Relaxed structures: I4/mmm Ba2ZrS4(001) on P3221 SiO2(10-11)

4 cells of Ba2ZrS4(001) on 3 of SiO2(10-11), with [100] along [1-10-1]; the film is strained by +4.3% and −2.5% in the plane and −0.2% along its normal. The learned potential PET-MAD placed the film on the substrate, for up to three pairs of terminations. DFT then relaxed up to 6 Å on each side of the interface, with the rest of the substrate held and the rest of the film rigid, and the same atoms of each slab alone.

The interface (24 Ba, 108 O, 48 S, 54 Si and 12 Zr atoms), relaxed in r2SCAN+rVV10:
246
Lattice="-7.311 -6.8404 0 7.311 -6.8404 0 0 0 56" pbc="T T F"
O -4.094 -6.699 7.328
O 0.78 -6.699 7.328
O 5.654 -6.699 7.328
O -1.694 -8.196 7.475
O 3.18 -8.196 7.475
O 0.743 -1.355 7.475
Si -2.732 -6.988 7.938
Si 2.142 -6.988 7.938
Si 7.016 -6.988 7.938
O -3.172 -10.365 8.06
O 1.702 -10.365 8.06
O -0.735 -3.524 8.06
Si -1.994 -9.377 8.518
Si 2.88 -9.377 8.518
Si 0.443 -2.537 8.518
O 0.51 -12.634 8.672
O -1.927 -5.794 8.672
O 2.947 -5.794 8.672
Si 0.67 -11.102 9.065
O -0.741 -10.239 9.082
Si -1.767 -4.262 9.065
Si 3.107 -4.262 9.065
O -3.178 -3.399 9.082
O 1.696 -3.399 9.082
O -2.891 -8.199 9.516
O 1.983 -8.199 9.516
O -0.454 -1.358 9.516
O 1.455 -11.072 10.514
O -0.982 -4.232 10.514
O 3.892 -4.232 10.514
Si -3.702 -7.757 10.907
Si 1.172 -7.757 10.907
Si 6.046 -7.757 10.907
O -3.898 -6.143 10.886
O 0.976 -6.143 10.886
O 5.85 -6.143 10.886
O -5.158 -8.42 11.108
O -0.284 -8.42 11.108
O 4.59 -8.42 11.108
Si -4.792 -4.936 11.525
Si 0.082 -4.936 11.525
Si 4.956 -4.936 11.525
O -1.33 -10.636 12.104
O -2.744 -8.309 12.082
O 2.13 -8.309 12.082
O -3.767 -3.795 12.104
O 1.107 -3.795 12.104
O -0.307 -1.468 12.082
Si -1.305 -9.024 12.23
Si 3.569 -9.024 12.23
Si 1.132 -2.183 12.23
O -5.636 -5.576 12.74
O -0.762 -5.576 12.74
O 4.112 -5.576 12.74
O -0.762 -8.64 13.698
O 4.112 -8.64 13.698
O 1.675 -1.8 13.698
Si 1.132 -12.033 14.208
Si -1.305 -5.192 14.208
Si 3.569 -5.192 14.208
O 1.107 -10.421 14.335
O -1.33 -3.581 14.335
O 3.544 -3.581 14.335
O -0.345 -12.648 14.403
O -2.782 -5.807 14.403
O 2.092 -5.807 14.403
Si -4.701 -9.226 14.88
Si 0.173 -9.226 14.88
Si -2.264 -2.385 14.88
O -3.767 -8.031 15.425
O 1.107 -8.031 15.425
O 5.981 -8.031 15.425
O -5.219 -5.804 15.357
O -0.345 -5.804 15.357
O 4.529 -5.804 15.357
Si -3.742 -6.419 15.552
Si 1.132 -6.419 15.552
Si 6.006 -6.419 15.552
O -0.762 -9.812 16.062
O 4.112 -9.812 16.062
O 1.675 -2.971 16.062
O -0.762 -12.876 17.02
O -3.199 -6.035 17.02
O 1.675 -6.035 17.02
Si -1.305 -9.428 17.53
Si 3.569 -9.428 17.53
Si 1.132 -2.588 17.53
O -2.782 -10.043 17.725
O 2.092 -10.043 17.725
O -6.204 -7.816 17.657
O -1.33 -7.816 17.657
O 3.544 -7.816 17.657
O -0.345 -3.202 17.725
Si 0.173 -13.462 18.202
Si -2.264 -6.621 18.202
Si 2.61 -6.621 18.202
O 1.107 -12.267 18.747
O -0.345 -10.04 18.678
O -1.33 -5.426 18.747
O 3.544 -5.426 18.747
O -2.782 -3.2 18.678
O 2.092 -3.2 18.678
Si 1.132 -10.655 18.873
Si -1.305 -3.814 18.873
Si 3.569 -3.814 18.873
O -3.199 -7.207 19.383
O 1.675 -7.207 19.383
O 6.549 -7.207 19.383
O -3.199 -10.271 20.342
O 1.675 -10.271 20.342
O -0.762 -3.431 20.342
Si 1.137 -6.766 20.818
O 1.249 -5.151 20.829
Si -3.743 -6.844 20.873
Si 6.011 -6.807 20.858
O -1.336 -12.036 21.026
O -0.375 -7.286 20.97
O -5.198 -7.499 21.058
O 4.524 -7.39 21.092
O -3.878 -5.246 21.098
Si 0.273 -4.024 21.432
Si -2.213 -10.772 21.517
Si 2.542 -10.835 21.599
O -1.2 -9.594 21.941
O 3.549 -9.644 21.994
O -2.755 -7.454 22
O 2.041 -7.429 21.974
O -0.312 -0.588 21.963
Si -1.237 -7.986 22.145
O 1.139 -2.838 22.073
Si 3.514 -8.043 22.173
Si 1.144 -1.226 22.22
O -0.565 -4.789 22.585
O 4.177 -4.314 22.782
O 1.659 -11.213 22.925
O -0.605 -7.624 23.568
O -5.668 -7.696 23.697
O 3.931 -7.737 23.701
O -1.33 -2.603 23.739
Si -1.13 -4.19 23.955
O -2.446 -5.013 24.327
Si 3.631 -4.152 24.282
O 2.329 -5.106 24.383
Si 1.401 -10.865 24.505
Si 5.191 -8.288 24.563
O -4.053 -9.499 24.735
O 1.214 -9.262 24.675
O 6.147 -6.98 24.694
Si 0.009 -8.157 24.974
O 0.097 -11.633 25.089
Si -4.93 -8.159 25.073
O -0.066 -4.349 25.181
O 4.796 -4.686 25.294
O -3.819 -7.013 25.406
O -4.699 -4.561 25.45
Si -1.207 -12.459 25.536
O 0.853 -6.858 25.578
Si -3.346 -5.484 25.581
Si 1.226 -5.269 25.568
O 4.768 -8.864 25.977
O -1.073 -8.684 25.965
O 1.411 -1.421 26.334
Ba 2.9 -7.721 27.148
S 1.995 -4.702 27.41
Ba -0.577 -2.742 27.432
S -2.448 -5.351 27.466
S 5.949 -6.133 27.599
Ba -2.029 -9.774 27.815
S 1.222 -10.042 28.029
Ba -5.504 -6.213 28.031
S -3.773 -8.142 30.086
S 3.658 -8.146 30.227
S 0.052 -1.127 30.257
Zr 1.627 -9.714 30.358
S -0.198 -7.917 30.362
S 3.488 -4.697 30.439
S -0.271 -4.49 30.364
Zr -2.032 -6.276 30.491
Zr 5.392 -6.334 30.511
S -0.264 -11.414 30.627
S -3.952 -4.719 30.576
Zr 1.711 -3.009 30.589
Ba -2.023 -9.767 32.613
Ba -5.679 -6.346 32.613
Ba 1.632 -6.346 32.613
Ba -2.023 -2.926 32.613
S 1.627 -9.769 32.962
S -2.029 -6.349 32.962
S 5.282 -6.349 32.962
S 1.627 -2.929 32.962
S -2.026 -9.771 35.682
S -5.681 -6.351 35.682
S 1.63 -6.351 35.682
S -2.026 -2.931 35.682
Ba 1.629 -9.767 36.033
Ba -2.027 -6.347 36.033
Ba 5.284 -6.347 36.033
Ba 1.629 -2.927 36.033
S -0.198 -11.476 38.254
Zr -2.026 -9.765 38.256
S -3.853 -8.056 38.254
S -0.201 -8.055 38.254
S 3.458 -8.056 38.254
Zr -5.681 -6.345 38.256
Zr 1.63 -6.345 38.256
S -3.857 -4.635 38.254
S -0.198 -4.635 38.254
S 3.454 -4.635 38.254
Zr -2.026 -2.925 38.256
S -0.201 -1.214 38.254
Ba 1.632 -9.767 40.478
Ba -2.023 -6.346 40.478
Ba 5.288 -6.346 40.478
Ba 1.632 -2.926 40.478
S -2.029 -9.769 40.827
S -5.684 -6.349 40.827
S 1.627 -6.349 40.827
S -2.029 -2.929 40.827
S 1.63 -9.771 43.547
S -2.026 -6.351 43.547
S 5.285 -6.351 43.547
S 1.63 -2.931 43.547
Ba -2.027 -9.767 43.898
Ba -5.682 -6.347 43.898
Ba 1.629 -6.347 43.898
Ba -2.027 -2.927 43.898
S -0.193 -11.479 46.118
S -3.849 -8.059 46.118
S -0.194 -8.06 46.118
S 3.462 -8.059 46.118
S -3.849 -4.64 46.118
S -0.193 -4.638 46.118
S 3.462 -4.64 46.118
S -0.194 -1.22 46.118
Zr 1.643 -9.766 46.154
Zr -2.013 -6.345 46.154
Zr 5.298 -6.345 46.154
Zr 1.643 -2.925 46.154
Ba -2.008 -9.768 48.238
Ba -5.663 -6.348 48.238
Ba 1.648 -6.348 48.238
Ba -2.008 -2.928 48.238
S 1.618 -9.775 48.682
S -2.038 -6.355 48.682
S 5.273 -6.355 48.682
S 1.618 -2.934 48.682

The strained slab of I4/mmm Ba2ZrS4(001) alone (24 Ba, 48 S and 12 Zr atoms), relaxed in r2SCAN+rVV10:
84
Lattice="-7.311 -6.8404 0 7.311 -6.8404 0 0 0 34.56" pbc="T T F"
S 1.871 -9.766 6.85
S -2.274 -6.349 6.85
S 1.868 -2.926 6.85
S 5.038 -6.351 6.85
Ba -2.224 -9.765 7.277
Ba -5.484 -6.346 7.275
Ba 1.827 -6.349 7.276
Ba -2.221 -2.924 7.277
S -0.199 -11.479 9.31
S -0.202 -8.058 9.311
S -0.199 -4.639 9.31
S -0.202 -1.218 9.312
Zr 1.626 -9.766 9.377
Zr -2.025 -6.346 9.378
Zr 5.286 -6.346 9.378
Zr 1.625 -2.926 9.377
S -3.857 -8.056 9.509
S 3.454 -8.056 9.51
S -3.854 -4.635 9.508
S 3.457 -4.634 9.507
Ba -2.026 -9.765 11.635
Ba -5.681 -6.345 11.635
Ba 1.63 -6.345 11.635
Ba -2.026 -2.925 11.635
S 1.624 -9.768 11.984
S -2.031 -6.348 11.984
S 5.28 -6.348 11.984
S 1.624 -2.927 11.984
S -2.028 -9.77 14.704
S -5.684 -6.35 14.704
S 1.627 -6.35 14.704
S -2.028 -2.93 14.704
Ba 1.626 -9.766 15.055
Ba -2.029 -6.346 15.055
Ba 5.282 -6.346 15.055
Ba 1.626 -2.925 15.055
S -0.2 -11.475 17.276
Zr -2.029 -9.764 17.278
S -3.856 -8.055 17.276
S -0.204 -8.053 17.276
S 3.455 -8.055 17.276
Zr -5.684 -6.344 17.278
Zr 1.627 -6.344 17.278
S -3.859 -4.633 17.276
S -0.2 -4.634 17.276
S 3.452 -4.633 17.276
Zr -2.029 -2.924 17.278
S -0.204 -1.213 17.276
Ba 1.63 -9.765 19.5
Ba -2.026 -6.345 19.5
Ba 5.285 -6.345 19.5
Ba 1.63 -2.925 19.5
S -2.031 -9.768 19.849
S -5.687 -6.348 19.849
S 1.624 -6.348 19.849
S -2.031 -2.927 19.849
S 1.627 -9.77 22.569
S -2.028 -6.35 22.569
S 5.283 -6.35 22.569
S 1.627 -2.93 22.569
Ba -2.029 -9.766 22.92
Ba -5.685 -6.346 22.92
Ba 1.626 -6.346 22.92
Ba -2.029 -2.925 22.92
S -0.196 -11.477 25.14
S -3.851 -8.057 25.14
S -0.197 -8.059 25.14
S 3.46 -8.057 25.14
S -3.852 -4.639 25.14
S -0.196 -4.637 25.14
S 3.459 -4.639 25.14
S -0.197 -1.219 25.14
Zr 1.64 -9.764 25.176
Zr -2.016 -6.344 25.176
Zr 5.295 -6.344 25.176
Zr 1.64 -2.924 25.176
Ba -2.011 -9.767 27.26
Ba -5.666 -6.347 27.26
Ba 1.645 -6.347 27.26
Ba -2.011 -2.927 27.26
S 1.615 -9.774 27.703
S -2.041 -6.353 27.703
S 5.27 -6.353 27.703
S 1.615 -2.933 27.703

The interface (24 Ba, 108 O, 48 S, 54 Si and 12 Zr atoms), relaxed in r2SCAN+rVV10:
246
Lattice="-7.311 -6.8404 0 7.311 -6.8404 0 0 0 57.6" pbc="T T F"
O -0.618 -11.086 7.208
O -3.055 -4.245 7.208
O 1.819 -4.245 7.208
Si -1.241 -10.576 8.501
Si -3.678 -3.736 8.501
Si 1.196 -3.736 8.501
O -1.223 -8.845 8.7
O 3.651 -8.845 8.7
O 1.214 -2.004 8.7
O -2.802 -10.886 8.889
O 2.072 -10.886 8.889
O -0.365 -4.046 8.889
Si -1.845 -7.809 9.663
Si 3.029 -7.809 9.663
Si 0.592 -0.969 9.663
O -6.16 -6.359 9.759
O -1.286 -6.359 9.759
O 3.588 -6.359 9.759
O -0.416 -11.012 9.897
O -2.853 -4.172 9.897
O 2.021 -4.172 9.897
Si 1.095 -11.535 9.95
Si -1.342 -4.695 9.95
Si 3.532 -4.695 9.95
O -3.141 -8.167 10.506
O 1.733 -8.167 10.506
O -0.704 -1.326 10.506
O 1.631 -11.27 11.458
O -0.806 -4.429 11.458
O 4.068 -4.429 11.458
Si -3.751 -7.775 11.98
Si 1.123 -7.775 11.98
Si 5.997 -7.775 11.98
O -5.261 -8.377 12.075
O -0.387 -8.377 12.075
O 4.487 -8.377 12.075
O -3.767 -6.181 12.083
O 1.107 -6.181 12.083
O 5.981 -6.181 12.083
Si -4.716 -4.979 12.609
Si 0.158 -4.979 12.609
Si 5.032 -4.979 12.609
O -2.799 -8.429 13.095
O 2.075 -8.429 13.095
O -0.362 -1.588 13.095
O -1.33 -10.636 13.154
O -3.767 -3.795 13.154
O 1.107 -3.795 13.154
Si -1.305 -9.024 13.281
Si 3.569 -9.024 13.281
Si 1.132 -2.183 13.281
O -5.636 -5.576 13.791
O -0.762 -5.576 13.791
O 4.112 -5.576 13.791
O -0.762 -8.64 14.749
O 4.112 -8.64 14.749
O 1.675 -1.8 14.749
Si 1.132 -12.033 15.259
Si -1.305 -5.192 15.259
Si 3.569 -5.192 15.259
O 1.107 -10.421 15.386
O -1.33 -3.581 15.386
O 3.544 -3.581 15.386
O -0.345 -12.648 15.454
O -2.782 -5.807 15.454
O 2.092 -5.807 15.454
Si -4.701 -9.226 15.931
Si 0.173 -9.226 15.931
Si -2.264 -2.385 15.931
O -5.219 -5.804 16.407
O -0.345 -5.804 16.407
O 4.529 -5.804 16.407
O -3.767 -8.031 16.476
O 1.107 -8.031 16.476
O 5.981 -8.031 16.476
Si -3.742 -6.419 16.602
Si 1.132 -6.419 16.602
Si 6.006 -6.419 16.602
O -0.762 -9.812 17.112
O 4.112 -9.812 17.112
O 1.675 -2.971 17.112
O -0.762 -12.876 18.071
O -3.199 -6.035 18.071
O 1.675 -6.035 18.071
Si -1.305 -9.428 18.581
Si 3.569 -9.428 18.581
Si 1.132 -2.588 18.581
O -6.204 -7.816 18.707
O -1.33 -7.816 18.707
O 3.544 -7.816 18.707
O -2.782 -10.043 18.776
O 2.092 -10.043 18.776
O -0.345 -3.202 18.776
Si 0.173 -13.462 19.252
Si -2.264 -6.621 19.252
Si 2.61 -6.621 19.252
O -0.345 -10.04 19.729
O -2.782 -3.2 19.729
O 2.092 -3.2 19.729
O 1.107 -12.267 19.797
O -1.33 -5.426 19.797
O 3.544 -5.426 19.797
Si 1.132 -10.655 19.924
Si -1.305 -3.814 19.924
Si 3.569 -3.814 19.924
O -3.199 -7.207 20.434
O 1.675 -7.207 20.434
O 6.549 -7.207 20.434
O -3.199 -10.271 21.392
O 1.675 -10.271 21.392
O -0.762 -3.431 21.392
Si -3.802 -6.767 21.862
Si 1.12 -6.762 21.884
Si 5.956 -6.756 21.859
O 1.184 -5.151 21.941
O -1.283 -12.008 22.035
O 4.484 -7.352 21.956
O -5.327 -7.31 21.956
O -3.725 -5.182 22.012
O -0.421 -7.255 22.095
Si 0.23 -3.996 22.529
Si -2.233 -10.799 22.581
Si 2.645 -10.808 22.576
O 3.624 -9.591 22.938
O 1.157 -2.739 22.948
O -1.288 -9.554 22.951
O 2.09 -7.389 23.006
Si 3.562 -8.006 23.139
O -2.937 -7.441 23.216
Si 1.157 -1.168 23.165
O -0.447 -0.572 23.192
Si -1.228 -7.992 23.292
O -0.665 -4.554 23.719
O 1.793 -11.366 23.8
O 4.191 -4.495 23.798
O -5.365 -7.607 24.501
O 4.371 -7.628 24.487
O -0.736 -7.632 24.73
Si 5.896 -7.752 24.94
Si -3.796 -7.697 24.909
O 1.407 -9.136 25.096
O -0.805 -2.357 25.097
O -3.315 -9.17 25.2
Si -1.119 -3.979 25.182
Si 1.309 -10.743 25.263
O -2.696 -4.171 25.327
Si 3.768 -3.961 25.299
O -0.214 -11.201 25.436
O 2.221 -4.228 25.565
O 1.399 -6.658 25.843
Si 0.478 -7.994 25.894
O -3.38 -6.559 25.876
O 6.351 -6.684 25.954
O -0.25 -4.686 26.286
O 2.28 -11.373 26.375
O 4.712 -4.627 26.388
Si -3.479 -5.017 26.529
Si -1.048 -11.966 26.634
Si 1.299 -5.194 26.571
S -0.303 -8.666 27.61
O -2.834 -4.829 27.92
O -0.547 -12.004 28.085
O 1.586 -5.087 28.087
Ba -0.864 -6.132 29.395
S -4.337 -7.15 29.512
S 3.626 -7.01 29.565
S -0.527 -3.059 29.606
Ba 3.449 -10.123 29.807
Ba 2.773 -3.566 29.763
Ba 6.854 -6.859 29.951
S -2.019 -8.366 31.849
S 1.279 -11.989 31.94
Zr -4.103 -6.877 31.929
S 1.221 -5.263 31.932
S 1.499 -8.667 31.962
Zr 3.231 -6.833 31.964
S -2.414 -4.994 32.015
S 4.971 -4.913 31.954
Zr -0.463 -3.366 32.121
Zr -0.423 -10.197 32.297
S 5.118 -8.438 32.338
S 1.488 -1.808 32.263
Ba 3.237 -10.236 34.312
Ba -0.419 -6.815 34.312
Ba 6.892 -6.815 34.312
Ba 3.237 -3.395 34.312
S -0.424 -10.238 34.662
S -4.08 -6.818 34.662
S 3.231 -6.818 34.662
S -0.424 -3.397 34.662
S 3.234 -10.24 37.382
S -0.421 -6.82 37.382
S 6.89 -6.82 37.382
S 3.234 -3.4 37.382
Ba -0.422 -10.236 37.732
Ba -4.078 -6.816 37.732
Ba 3.233 -6.816 37.732
Ba -0.422 -3.396 37.732
S 1.403 -11.944 39.954
Zr 3.234 -10.234 39.955
S -2.252 -8.524 39.954
S 1.407 -8.525 39.954
S 5.059 -8.524 39.954
Zr -0.421 -6.814 39.955
Zr 6.889 -6.814 39.955
S -2.249 -5.104 39.954
S 1.403 -5.104 39.954
S 5.062 -5.104 39.954
Zr 3.234 -3.394 39.955
S 1.407 -1.684 39.954
Ba -0.419 -10.236 42.177
Ba -4.074 -6.815 42.177
Ba 3.237 -6.815 42.177
Ba -0.419 -3.395 42.177
S 3.231 -10.238 42.526
S -0.424 -6.818 42.526
S 6.887 -6.818 42.526
S 3.231 -3.397 42.526
S -0.421 -10.24 45.247
S -4.077 -6.82 45.247
S 3.234 -6.82 45.247
S -0.422 -3.4 45.247
Ba 3.233 -10.236 45.597
Ba -0.422 -6.816 45.597
Ba 6.889 -6.816 45.597
Ba 3.233 -3.396 45.597
S 1.41 -11.949 47.818
S -2.245 -8.529 47.818
S 1.411 -8.527 47.817
S 5.066 -8.529 47.818
S -2.244 -5.107 47.817
S 1.41 -5.109 47.818
S 5.067 -5.107 47.817
S 1.411 -1.687 47.817
Zr -0.409 -10.235 47.853
Zr -4.064 -6.814 47.853
Zr 3.247 -6.814 47.853
Zr -0.409 -3.394 47.853
Ba 3.252 -10.237 49.937
Ba -0.404 -6.817 49.937
Ba 6.907 -6.817 49.937
Ba 3.252 -3.397 49.937
S -0.434 -10.244 50.381
S -4.089 -6.824 50.381
S 3.222 -6.824 50.381
S -0.434 -3.403 50.381
